Relaxed crystal structures

Sr2CoH6I (R-3m), relaxed in r2SCAN+rVV10:
{"group": "R-3m", "cell": {"a": 4.741, "c": 23.233}, "sites": [["Sr", "6c", 0, 0, 0.2683], ["Co", "3a", 0, 0, 0], ["I", "3b", 0, 0, 0.5], ["H", "18h", 0.1541, -0.1541, 0.0366]]}

Sr2FeH5F (I4mm), relaxed in r2SCAN+rVV10:
{"group": "I4mm", "cell": {"a": 5.168, "c": 7.537}, "sites": [["Sr", "4b", 0, 0.5, 0.25], ["Fe", "2a", 0, 0, -0.0139], ["F", "2a", 0, 0, 0.2568], ["H", "2a", 0, 0, 0.7759], ["H", "8c", 0.2204, 0.2204, -0.0064]]}

Sr2CoH6I (R3m), relaxed in r2SCAN+rVV10:
{"group": "R3m", "cell": {"a": 4.707, "c": 23.973}, "sites": [["Sr", "3a", 0, 0, 0.3975], ["Sr", "3a", 0, 0, 0.6025], ["Co", "3a", 0, 0, 0.0003], ["I", "3a", 0, 0, 0.8297], ["H", "9b", -0.1545, 0.1545, 0.0358], ["H", "9b", 0.1562, -0.1562, -0.0351]]}

Sr2RhH5 (I4mm), relaxed in r2SCAN+rVV10:
{"group": "I4mm", "cell": {"a": 5.303, "c": 7.707}, "sites": [["Sr", "4b", 0, 0.5, 0.25], ["Rh", "2a", 0, 0, -0.0081], ["H", "2a", 0, 0, 0.7581], ["H", "8c", 0.223, 0.223, 0.0047]]}

NaSr2MnH6 (Fm-3m), relaxed in r2SCAN+rVV10:
{"group": "Fm-3m", "cell": {"a": 7.647}, "sites": [["Sr", "8c", 0.25, 0.25, 0.25], ["Mn", "4a", 0, 0, 0], ["Na", "4b", 0.5, 0.5, 0.5], ["H", "24e", 0.2224, 0, 0]]}
